Relaxed crystal structures

Ag2Ga2Te3S (C2), relaxed in r2SCAN+rVV10:
{"group": "C2", "cell": {"a": 12.958, "b": 6.262, "c": 6.096, "beta": 116.7}, "sites": [["Ag", "4c", 0.1103, 0, 0.8224], ["Ga", "4c", 0.1204, 0.469, 0.3841], ["Te", "2a", 0, 0.7094, 0], ["Te", "4c", 0.2462, 0.2209, 0.2574], ["S", "2b", 0, 0.276, 0.5]]}
